Relaxed structures: P-3m1 Ba5Nb4O15(0001) on Pnma Ca2Si(100)

3 cells of Ba5Nb4O15(0001) on 2 of Ca2Si(100), with [01-10] along [010]; the film is strained by +3.6% and −4.1% in the plane and +0.6% along its normal. The learned potential PET-MAD placed the film on the substrate, for up to three pairs of terminations. DFT then relaxed up to 6 Å on each side of the interface, with the rest of the substrate held and the rest of the film rigid, and the same atoms of each slab alone.

The interface (30 Ba, 48 Ca, 24 Nb, 90 O and 24 Si atoms), relaxed in r2SCAN+rVV10:
216
Lattice="-9.618 0 0 -4.809 -8.9982 0 0 0 60.48" pbc="T T F"
Ca -8.418 -1.705 7.725
Ca -3.609 -1.705 7.725
Ca -8.423 -5.351 8.198
Ca -3.614 -5.351 8.198
Si -10.822 -3.446 8.841
Si -6.013 -3.446 8.841
Si -13.226 -8.049 9.256
Si -8.417 -8.049 9.256
Ca -6.011 -0.528 9.894
Ca -1.202 -0.528 9.894
Ca -10.818 -6.102 10.78
Ca -6.009 -6.102 10.78
Ca -8.412 -2.884 11.142
Ca -3.603 -2.884 11.142
Ca -13.225 -8.321 12.22
Ca -8.416 -8.321 12.22
Si -8.416 -5.436 12.927
Si -3.607 -5.436 12.927
Si -6.011 -0.936 12.88
Si -1.202 -0.936 12.88
Ca -10.82 -3.823 13.629
Ca -6.011 -3.823 13.629
Ca -10.82 -7.391 14.655
Ca -6.011 -7.391 14.655
Ca -8.416 -1.607 14.946
Ca -3.607 -1.607 14.946
Ca -8.416 -5.175 15.972
Ca -3.607 -5.175 15.972
Si -13.225 -8.062 16.722
Si -8.416 -8.062 16.722
Si -10.82 -3.563 16.674
Si -6.011 -3.563 16.674
Ca -6.011 -0.676 17.423
Ca -1.202 -0.676 17.423
Ca -10.82 -6.106 18.45
Ca -6.011 -6.106 18.45
Ca -8.416 -2.892 18.741
Ca -3.607 -2.892 18.741
Ca -13.225 -8.322 19.767
Ca -8.416 -8.322 19.767
Si -8.416 -5.436 20.516
Si -3.607 -5.436 20.516
Si -6.011 -0.936 20.469
Si -1.202 -0.936 20.469
Ca -10.82 -3.823 21.218
Ca -6.011 -3.823 21.218
Ca -10.82 -7.391 22.245
Ca -6.011 -7.391 22.245
Ca -8.416 -1.607 22.536
Ca -3.607 -1.607 22.536
Ca -8.416 -5.175 23.562
Ca -3.607 -5.175 23.562
Si -8.406 -8.078 24.125
Si -13.228 -8.043 24.293
Si -10.82 -3.563 24.264
Si -6.011 -3.563 24.264
Ca -6.035 -0.668 24.915
Ca -1.173 -0.695 24.993
Ca -10.894 -5.967 26.134
Ca -5.936 -6.035 26.063
Ca -3.699 -2.917 26.405
Ca -8.299 -2.888 26.553
Ca -8.486 -8.363 27.091
Ca -13.135 -8.47 27.519
Si -8.426 -5.416 27.937
Si -5.867 -1.125 27.898
Si -1.336 -0.86 27.963
Si -3.604 -5.57 28.122
Ca -11.249 -3.59 29.274
Ca -6.359 -6.913 29.416
Ca -5.258 -3.617 29.755
Ca -10.13 -6.776 29.852
Ba -8.362 -3.448 31.149
Ba -3.37 -0.706 31.081
O -8.356 -6.79 31.315
O -6.048 -5.27 31.258
O -10.8 -5.055 31.259
O -3.525 -3.596 31.274
Ba -13.171 -6.757 31.375
O -10.761 -2.345 31.385
O -10.752 -8.214 31.473
O -5.941 -7.993 31.454
O -5.933 -2.142 31.457
O -8.35 -0.673 31.535
Nb -6.718 -0.684 32.335
Nb -6.841 -6.623 32.41
Nb -1.994 -3.694 32.383
Ba -0.379 -0.663 33.524
Ba -9.991 -6.671 33.616
Ba -5.18 -3.663 33.594
O -7.599 -8.18 33.714
O -5.186 -6.61 33.73
O -2.782 -5.205 33.665
O -7.599 -5.127 33.681
O -9.992 -3.691 33.714
O -7.58 -2.218 33.736
O -2.789 -2.143 33.682
O -12.396 -8.117 33.753
O -5.199 -0.667 33.786
Nb -8.394 -3.64 34.849
Nb -3.576 -0.666 34.841
Nb -3.589 -6.69 34.868
O -9.18 -8.166 36.024
O -4.373 -8.166 36.024
O -11.585 -6.668 36.024
Ba -6.778 -6.664 36.025
O -9.182 -5.167 36.024
O -4.371 -5.167 36.024
O -6.776 -3.669 36.024
Ba -1.969 -3.664 36.025
O -9.18 -2.168 36.024
O -4.373 -2.167 36.024
Ba -6.778 -0.665 36.025
O -1.967 -0.669 36.024
Nb -9.986 -6.665 37.27
Nb -5.177 -3.666 37.27
Nb -0.368 -0.667 37.27
O -5.948 -8.221 38.309
O -10.766 -8.106 38.308
O -8.338 -6.672 38.275
O -10.757 -5.222 38.309
O -5.957 -5.106 38.308
O -3.529 -3.673 38.275
O -5.948 -2.222 38.309
O -1.148 -2.107 38.308
O -8.338 -0.673 38.275
Ba -3.57 -6.662 38.489
Ba -8.379 -3.663 38.489
Ba -3.57 -0.663 38.489
Nb -6.804 -6.663 39.779
Nb -1.995 -3.664 39.779
Nb -6.804 -0.665 39.779
O -12.428 -8.234 40.615
O -7.58 -8.113 40.616
O -5.162 -6.639 40.594
O -7.619 -5.235 40.615
O -2.771 -5.114 40.616
O -9.971 -3.639 40.594
O -2.81 -2.236 40.615
O -7.58 -2.114 40.616
O -5.162 -0.64 40.594
Ba -10.003 -6.667 41.102
Ba -5.194 -3.667 41.102
Ba -0.385 -0.668 41.102
Ba -13.174 -6.66 42.769
Ba -8.365 -3.661 42.769
Ba -3.556 -0.661 42.769
O -10.788 -8.216 43.254
O -5.937 -8.093 43.255
O -8.394 -6.695 43.271
O -5.979 -5.216 43.254
O -10.746 -5.093 43.255
O -3.585 -3.696 43.271
O -10.788 -2.217 43.254
O -5.937 -2.094 43.255
O -8.394 -0.696 43.271
Nb -6.755 -6.666 44.09
Nb -11.564 -3.667 44.09
Nb -6.755 -0.667 44.09
Ba -9.988 -6.665 45.38
Ba -5.179 -3.666 45.38
Ba -0.37 -0.666 45.38
O -7.597 -8.227 45.56
O -12.415 -8.111 45.561
O -5.216 -6.661 45.593
O -12.406 -5.228 45.56
O -7.606 -5.112 45.561
O -10.025 -3.662 45.593
O -7.597 -2.228 45.56
O -2.797 -2.112 45.561
O -5.216 -0.662 45.593
Nb -3.571 -6.666 46.598
Nb -8.38 -3.667 46.598
Nb -3.571 -0.668 46.598
O -9.18 -8.166 47.845
O -4.373 -8.166 47.845
O -11.585 -6.668 47.845
Ba -6.778 -6.664 47.846
O -9.182 -5.167 47.845
O -4.371 -5.167 47.845
O -6.776 -3.669 47.845
Ba -1.969 -3.664 47.846
O -9.18 -2.168 47.845
O -4.373 -2.167 47.845
Ba -6.778 -0.665 47.846
O -1.967 -0.669 47.845
Nb -9.997 -6.671 49.089
Nb -5.188 -3.672 49.089
Nb -0.379 -0.672 49.089
O -10.829 -8.059 50.13
O -8.336 -6.758 50.08
O -6.02 -5.06 50.13
O -3.527 -3.758 50.08
O -1.211 -2.06 50.13
O -8.336 -0.759 50.08
O -5.905 -8.239 50.176
O -10.714 -5.239 50.176
O -5.905 -2.24 50.176
Ba -3.614 -6.665 50.369
Ba -8.423 -3.666 50.369
Ba -3.614 -0.666 50.369
Nb -6.875 -6.69 51.635
Nb -2.066 -3.691 51.635
Nb -6.875 -0.691 51.635
O -12.647 -8.35 52.438
O -5.245 -6.392 52.401
O -7.838 -5.35 52.438
O -10.054 -3.393 52.401
O -3.029 -2.351 52.438
O -5.245 -0.393 52.401
O -7.483 -8.182 52.505
O -12.292 -5.183 52.505
O -7.483 -2.183 52.505
Ba -10.169 -6.763 52.762
Ba -5.36 -3.763 52.762
Ba -0.551 -0.764 52.762

The strained slab of P-3m1 Ba5Nb4O15(0001) alone (30 Ba, 24 Nb and 90 O atoms), relaxed in r2SCAN+rVV10:
144
Lattice="-9.618 0 0 -4.809 -8.9982 0 0 0 35.84" pbc="T T F"
Ba -13.032 -6.543 7.134
Ba -8.223 -3.544 7.134
Ba -3.415 -0.544 7.134
O -10.868 -8.132 7.358
O -5.727 -7.963 7.433
O -8.309 -6.897 7.442
O -6.059 -5.132 7.358
O -10.536 -4.964 7.433
O -3.5 -3.898 7.442
O -1.25 -2.133 7.358
O -5.727 -1.964 7.433
O -8.309 -0.899 7.442
Nb -6.688 -6.615 8.229
Nb -11.497 -3.615 8.229
Nb -6.688 -0.616 8.229
Ba -9.936 -6.637 9.495
Ba -5.128 -3.638 9.495
Ba -9.937 -0.638 9.495
O -7.537 -8.242 9.725
O -12.448 -8.069 9.681
O -12.347 -5.242 9.725
O -7.639 -5.07 9.681
O -7.537 -2.243 9.725
O -2.83 -2.07 9.681
O -5.208 -6.56 9.777
O -10.017 -3.56 9.777
O -5.208 -0.561 9.777
Nb -3.556 -6.634 10.777
Nb -8.365 -3.635 10.777
Nb -3.556 -0.636 10.777
O -9.176 -8.143 12.011
O -4.368 -8.143 12.01
O -11.58 -6.645 12.011
Ba -6.774 -6.641 12.012
O -9.177 -5.144 12.01
O -4.367 -5.144 12.011
O -6.771 -3.646 12.011
Ba -1.965 -3.641 12.012
O -9.176 -2.145 12.011
O -4.368 -2.144 12.01
Ba -6.774 -0.642 12.012
O -1.962 -0.646 12.011
Nb -9.981 -6.643 13.257
Nb -5.173 -3.643 13.257
Nb -0.364 -0.644 13.257
O -5.944 -8.198 14.296
O -10.761 -8.083 14.295
O -8.333 -6.649 14.262
O -10.753 -5.199 14.296
O -5.952 -5.084 14.295
O -3.524 -3.65 14.262
O -5.944 -2.2 14.296
O -1.143 -2.084 14.295
O -8.333 -0.65 14.262
Ba -3.565 -6.639 14.476
Ba -8.374 -3.64 14.476
Ba -3.565 -0.641 14.476
Nb -6.799 -6.641 15.766
Nb -1.99 -3.641 15.766
Nb -6.799 -0.642 15.766
O -12.423 -8.211 16.602
O -7.575 -8.09 16.603
O -5.157 -6.616 16.581
O -7.614 -5.212 16.602
O -2.766 -5.091 16.603
O -9.966 -3.617 16.581
O -2.805 -2.213 16.602
O -7.575 -2.091 16.603
O -5.158 -0.617 16.581
Ba -9.999 -6.644 17.089
Ba -5.19 -3.644 17.089
Ba -0.381 -0.645 17.089
Ba -3.552 -6.637 18.756
Ba -8.361 -3.638 18.756
Ba -3.552 -0.638 18.756
O -10.783 -8.193 19.241
O -5.932 -8.07 19.242
O -5.974 -5.194 19.241
O -10.741 -5.071 19.242
O -10.783 -2.194 19.241
O -5.932 -2.071 19.242
O -8.39 -6.672 19.258
O -3.581 -3.673 19.258
O -8.39 -0.673 19.258
Nb -6.75 -6.643 20.077
Nb -11.559 -3.644 20.077
Nb -6.75 -0.644 20.077
Ba -9.983 -6.642 21.367
Ba -5.174 -3.643 21.367
Ba -0.365 -0.643 21.367
O -7.592 -8.204 21.547
O -12.41 -8.088 21.548
O -2.783 -5.205 21.547
O -7.601 -5.089 21.548
O -7.592 -2.205 21.547
O -2.792 -2.089 21.548
O -5.211 -6.638 21.58
O -10.02 -3.639 21.58
O -5.211 -0.639 21.58
Nb -3.566 -6.644 22.585
Nb -8.375 -3.644 22.585
Nb -3.566 -0.645 22.585
O -9.176 -8.143 23.832
O -4.368 -8.143 23.831
O -11.58 -6.645 23.831
Ba -6.774 -6.641 23.833
O -9.177 -5.144 23.831
O -4.367 -5.144 23.832
O -6.771 -3.646 23.831
Ba -1.965 -3.641 23.833
O -9.176 -2.145 23.832
O -4.368 -2.144 23.831
Ba -6.774 -0.642 23.833
O -1.962 -0.646 23.831
Nb -9.992 -6.648 25.076
Nb -5.183 -3.649 25.076
Nb -0.374 -0.65 25.076
O -10.824 -8.036 26.117
O -8.331 -6.735 26.067
O -6.015 -5.037 26.117
O -3.522 -3.735 26.067
O -1.206 -2.037 26.117
O -8.331 -0.736 26.067
O -5.901 -8.216 26.162
O -10.71 -5.216 26.162
O -5.901 -2.217 26.162
Ba -3.61 -6.642 26.355
Ba -8.419 -3.643 26.355
Ba -3.61 -0.643 26.355
Nb -6.87 -6.667 27.622
Nb -2.061 -3.668 27.622
Nb -6.87 -0.668 27.622
O -12.643 -8.327 28.425
O -5.241 -6.369 28.388
O -7.834 -5.327 28.425
O -10.05 -3.37 28.388
O -3.025 -2.328 28.425
O -5.241 -0.37 28.388
O -7.479 -8.159 28.492
O -12.288 -5.16 28.492
O -7.479 -2.16 28.492
Ba -10.164 -6.74 28.749
Ba -5.355 -3.74 28.749
Ba -0.546 -0.741 28.749
